Relaxed crystal structures

KPtGaSe4 (Pnma), relaxed in r2SCAN+rVV10:
{"group": "Pnma", "cell": {"a": 16.041, "b": 7.671, "c": 6.216}, "sites": [["Pt", "4a", 0, 0, 0], ["K", "4c", 0.2533, 0.25, 0.0651], ["Ga", "4c", 0.0535, 0.25, 0.439], ["Se", "4c", 0.0759, 0.25, 0.8239], ["Se", "4c", 0.4331, 0.25, 0.2996], ["Se", "8d", 0.1108, -0.011, 0.2921]]}

Cs2GaTaSe5 (C2), relaxed in r2SCAN+rVV10:
{"group": "C2", "cell": {"a": 24.957, "b": 6.127, "c": 7.448, "beta": 90.15}, "sites": [["Cs", "4c", 0.0814, 0, 0.4842], ["Cs", "4c", 0.1558, 0.5001, 1.0101], ["Ta", "4c", 0.2431, 0.28, 0.5344], ["Ga", "2a", 0, 0.2546, 0], ["Ga", "2a", 0, 0.749, 0], ["Se", "4c", 0.0741, 0.0018, 0.9806], ["Se", "4c", 0.0058, 0.5018, 0.2515], ["Se", "4c", 0.3361, 0.0057, 0.492], ["Se", "4c", 0.2108, -0.0226, 0.7337], ["Se", "4c", 0.211, 0.0068, 0.2484]]}

Cs2GaTaSe3S2 (C2), relaxed in r2SCAN+rVV10:
{"group": "C2", "cell": {"a": 24.645, "b": 6.128, "c": 7.371, "beta": 89.97}, "sites": [["Cs", "4c", 0.0826, -0.0327, 0.5078], ["Cs", "4c", 0.1565, 0.5, -0.0126], ["Ta", "4c", 0.2341, 0.2805, 0.4834], ["Ga", "2a", 0, 0.253, 0], ["Ga", "2a", 0, 0.7473, 0], ["Se", "4c", 0.0752, 0.0007, 1.0122], ["Se", "4c", -0.0041, 0.5, 0.2538], ["S", "4c", 0.3422, -0.027, 0.5139], ["Se", "4c", 0.2151, 0.9901, 0.7486], ["S", "4c", 0.2168, -0.0254, 0.2834]]}

Cs2GaTaSe4S (C2), relaxed in r2SCAN+rVV10:
{"group": "C2", "cell": {"a": 24.897, "b": 6.107, "c": 7.405, "beta": 89.43}, "sites": [["Cs", "4c", 0.0822, 0.972, 0.5173], ["Cs", "4c", 0.1564, 0.4791, 0.9914], ["Ta", "4c", 0.2397, 0.2634, 0.4733], ["Ga", "2a", 0, 0.2329, 0], ["Ga", "2a", 0, 0.7273, 0], ["Se", "4c", 0.0742, -0.0198, 0.0212], ["Se", "4c", -0.0068, 0.48, 0.253], ["S", "4c", 0.3329, 0.983, 0.506], ["Se", "4c", 0.2112, 0.9832, 0.7493], ["Se", "4c", 0.2107, 0.9592, 0.2657]]}

CsPt2GaSe6 (P2/m), relaxed in r2SCAN+rVV10:
{"group": "P2/m", "cell": {"a": 6.335, "b": 7.392, "c": 12.474, "beta": 94.02}, "sites": [["Cs", "2n", -0.0725, 0.5, 0.1489], ["Ga", "2m", 0.2553, 0, 0.0025], ["Pt", "1c", 0, 0, 0.5], ["Pt", "1f", 0, 0.5, 0.5], ["Pt", "2l", 0.5, 0.2493, 0.5], ["Se", "2m", 0.0159, 0, 0.1462], ["Se", "2j", 0.5, 0.2508, 0], ["Se", "2m", 0.3212, 0, 0.3925], ["Se", "2n", 0.3196, 0.5, 0.3922], ["Se", "4o", 0.8188, 0.2484, 0.3936]]}

Cs2GaPaSe5 (C2/m), relaxed in r2SCAN+rVV10:
{"group": "C2/m", "cell": {"a": 25.03, "b": 6.695, "c": 7.506, "beta": 93.85}, "sites": [["Cs", "4i", 0.0788, 0, 0.4332], ["Cs", "4i", 0.3469, 0, 0.0211], ["Ga", "4g", 0, 0.253, 0], ["Pa", "4f", 0.25, 0.25, 0.5], ["Se", "4i", 0.0661, 0, 0.9261], ["Se", "4i", 0.2057, 0, 0.7429], ["Se", "4i", 0.2072, 0, 0.2328], ["Se", "4i", 0.3389, 0, 0.5191], ["Se", "4i", 0.4794, 0, 0.7663]]}

Cs2GaNbSe5 (C2), relaxed in r2SCAN+rVV10:
{"group": "C2", "cell": {"a": 24.951, "b": 6.139, "c": 7.442, "beta": 90.09}, "sites": [["Cs", "4c", 0.0816, 0.995, 0.4829], ["Cs", "4c", 0.1551, 0.4957, 0.012], ["Nb", "4c", 0.243, 0.2739, 0.544], ["Ga", "2a", 0, 0.2501, 0], ["Ga", "2a", 0, 0.7445, 0], ["Se", "4c", 0.074, -0.0027, 0.9789], ["Se", "4c", 0.0061, 0.4973, 0.2513], ["Se", "4c", 0.3359, 0, 0.491], ["Se", "4c", 0.2107, 0.9664, 0.733], ["Se", "4c", 0.2109, 0.003, 0.2442]]}

Rb2GaTaSe3S2 (C2), relaxed in r2SCAN+rVV10:
{"group": "C2", "cell": {"a": 24.079, "b": 6.167, "c": 7.147, "beta": 90.66}, "sites": [["Rb", "4c", 0.0876, 0.9102, 0.5072], ["Rb", "4c", 0.1548, 0.49, -0.0213], ["Ta", "4c", 0.2297, 0.2484, 0.4806], ["Ga", "2a", 0, 0.2581, 0], ["Ga", "2a", 0, 0.7549, 0], ["Se", "4c", 0.0771, 0.0068, 0.0203], ["Se", "4c", -0.0081, 0.5076, 0.2571], ["S", "4c", 0.3516, 0.9143, 0.5244], ["Se", "4c", 0.2178, 0.9575, 0.7547], ["S", "4c", 0.2196, 0.9385, 0.2778]]}

Cs2GaTaSe4S (C2), relaxed in r2SCANh:
{"group": "C2", "cell": {"a": 25.545, "b": 6.165, "c": 7.529, "beta": 88.51}, "sites": [["Cs", "4c", 0.0841, 0.962, 0.5335], ["Cs", "4c", 0.1569, 0.4716, 0.9949], ["Ta", "4c", 0.2384, 0.259, 0.478], ["Ga", "2a", 0, 0.2238, 0], ["Ga", "2a", 0, 0.7187, 0], ["Se", "4c", 0.0711, 0.9715, 0.0403], ["Se", "4c", -0.0138, 0.4711, 0.2442], ["S", "4c", 0.3322, 0.9722, 0.5019], ["Se", "4c", 0.2132, 0.9737, 0.7456], ["Se", "4c", 0.2122, 0.9533, 0.2735]]}

Cs2GaTaSe4S (P21), relaxed in r2SCAN+rVV10:
{"group": "P2_1", "cell": {"a": 24.758, "b": 6.098, "c": 7.437, "beta": 90.45}, "sites": [["Cs", "2a", 0.1988, 0.997, 0.7644], ["Cs", "2a", 0.2775, 0.5054, 0.2314], ["Cs", "2a", 0.0312, 1.007, 0.7221], ["Cs", "2a", 0.4576, 0.0012, 0.261], ["Ga", "2a", 0.1202, 0.2589, 0.2449], ["Ga", "2a", 0.1202, 0.7539, 0.2447], ["Ta", "2a", 0.3595, 0.2799, 0.7169], ["Ta", "2a", 0.3784, 0.7801, 0.7774], ["Se", "2a", 0.1948, 0.0065, 0.2721], ["Se", "2a", 0.0451, 0.0065, 0.2163], ["Se", "2a", 0.1118, 0.5066, 0.4965], ["Se", "2a", 0.1276, 0.5061, 0.994], ["Se", "2a", 0.4577, 0.004, 0.7634], ["Se", "2a", 0.2798, 0.5018, 0.7307], ["Se", "2a", 0.3305, 0.0016, -0.002], ["Se", "2a", 0.4072, 0.5013, 0.4961], ["S", "2a", 0.3326, 0.9776, 0.5322], ["S", "2a", 0.4049, 0.4781, 0.9631]]}

Cs2GaTaSe4S (C2/m), relaxed in r2SCAN+rVV10:
{"group": "C2/m", "cell": {"a": 13.075, "b": 7.469, "c": 13.699, "beta": 108.31}, "sites": [["Cs", "4i", 0.107, 0.5, 0.9076], ["Cs", "4i", 0.4273, 0.5, 0.332], ["Ga", "4i", 0.0833, 0, 0.1088], ["Ta", "4i", 0.245, 0, 0.3257], ["Se", "4i", 0.1112, 0, 0.9434], ["Se", "8j", 0.1575, 0.257, 0.2148], ["Se", "4i", 0.2105, 0, 0.482], ["S", "4i", 0.4208, 0, 0.3512]]}
